Relaxed structures from a DFT study of one He atom in organosilicate glass (SiCOH) with two methyl groups to three Si (modelled as Si27C18O45H54)

They can include metastable forms, forms that only their symmetry keeps from distorting, and reference structures, such as a clean host or a free molecule. Many lattices were held, and may come from another functional. Learned potentials proposed many of the starting structures, and made any amorphous part.

A cell of the film (18 C, 54 H, 45 O and 27 Si atoms), relaxed in r2SCAN+rVV10:
144
Lattice="12.0639 -0.3809 0.3076 -0.384 12.4813 -0.1706 0.303 -0.1637 11.7878" pbc="T T T"
H 4.942 11.076 0.217
Si 6.737 0.633 0.323
O 5.472 1.643 0.281
Si 3.965 2.236 0.292
H 10.923 2.485 0.267
C 11.896 2.977 0.325
H 6.67 10.682 0.295
H 0.503 2.695 0.577
Si 7.497 5.063 0.649
O 8.888 8.955 0.604
C 5.906 11.394 0.626
O 11.631 11.808 0.631
O 2.933 1.097 0.827
O 2.268 8.032 0.84
O 0.25 9.703 0.891
O 1.232 5.603 0.981
Si 11.791 4.636 1.113
O 8.11 6.476 1.118
O 8.404 3.799 1.158
O 7.814 1.193 1.408
O 3.89 3.422 1.4
O 6.056 4.899 1.361
Si 0.049 11.187 1.506
O 3.74 6.041 1.599
Si 2.252 6.647 1.662
H 5.852 11.308 1.716
Si 8.568 7.88 1.792
Si 4.598 4.737 1.991
Si 8.337 2.51 2.142
O 1.467 11.702 2.103
H 10.899 7.355 2.319
Si 2.595 0.666 2.367
O 11.096 4.59 2.586
O 7.309 8.531 2.62
O 9.841 2.272 2.727
C 10.007 7.619 2.891
O 1.555 1.744 3.015
O 11.012 10.8 2.985
H 4.852 1.327 3.104
H 4.226 12.057 3.11
O 1.819 6.89 3.198
C 4.128 0.553 3.385
O 7.383 2.82 3.427
H 10.234 8.534 3.439
Si 10.561 3.458 3.603
O 4.684 4.589 3.609
H 9.821 6.819 3.612
O 5.735 6.937 4.005
H 8.913 0.019 4.099
Si 6.651 8.274 4.066
H 8.282 10.772 4.196
H 3.901 0.705 4.443
Si 0.684 1.958 4.377
O 3.037 8.944 4.364
O 11.771 2.857 4.465
Si 1.88 7.806 4.515
O 5.652 9.493 4.481
Si 10.634 11.376 4.464
O 9.404 4.061 4.587
C 8.822 11.653 4.556
Si 5.491 5.494 4.684
O 0.443 8.485 4.734
Si 7.859 3.549 4.814
O 11.839 0.261 4.942
O 6.913 4.839 5.059
O 7.826 8.086 5.149
Si 4.261 9.427 5.336
H 2.453 3.118 5.617
O 11.124 10.297 5.568
H 2.96 11.471 5.62
H 8.505 11.838 5.587
C 1.752 2.305 5.836
O 2.274 6.893 5.812
O 4.62 5.656 6.037
H 4.668 11.785 5.972
H 2.329 1.425 6.141
Si 11.546 8.841 6.129
C 3.858 11.061 6.092
H 6.727 1.869 6.156
C 7.676 2.412 6.245
H 8.482 1.675 6.307
O 10.215 7.924 6.295
O 4.41 8.271 6.499
Si 8.618 8.053 6.563
H 1.136 2.609 6.689
Si 3.665 6.818 6.674
H 7.642 2.982 7.177
H 8.408 5.696 7.164
H 3.657 10.944 7.161
O 8.342 9.489 7.282
H 1.21 10.15 7.266
C 0.393 9.433 7.408
C 8.084 6.642 7.607
H 6.995 6.602 7.724
H 0.83 8.491 7.754
H 5.791 11.186 8.077
H 12.047 6.034 8.272
C 3.379 6.439 8.444
H 0.233 -0.019 8.516
H 9.075 2.371 8.531
H 11.815 9.435 8.515
H 5.587 9.486 8.524
H 3.022 5.411 8.566
H 8.538 6.731 8.598
H 10.733 1.767 8.653
Si 7.931 10.197 8.675
O 8.7 11.642 8.707
C 6.111 10.413 8.781
H 2.645 7.11 8.901
H 10.947 4.835 8.953
H 0.612 5.125 9
H 4.316 6.532 9.004
C 9.805 1.929 9.21
C 11.839 5.436 9.164
H 1.264 12.069 9.339
C 0.677 0.09 9.512
H 0.859 1.155 9.693
H 3.725 1.833 9.694
H 2.126 10.146 9.735
H 5.801 10.724 9.781
O 8.44 9.269 9.92
Si 9.198 0.369 9.969
H 10.009 2.654 10.005
H 4.546 3.368 10.021
H 8.611 4.915 10.122
H 6.973 5.568 10.224
H 7.24 3.812 10.326
C 3.8 2.663 10.404
H 2.834 3.177 10.435
O 10.266 7.424 10.403
H 3.585 9.437 10.436
O 7.731 0.569 10.639
C 7.64 4.792 10.611
Si 11.56 6.467 10.663
O 0.78 7.789 10.687
C 2.632 9.918 10.678
O 10.864 9.972 10.678
H 0.525 3.294 10.786
Si 9.69 8.868 10.862
Si 11.236 11.537 10.959
O 10.234 -0.09 11.146
H 2.846 10.86 11.195
Si 1.602 8.772 11.689
O 11.261 5.512 11.954
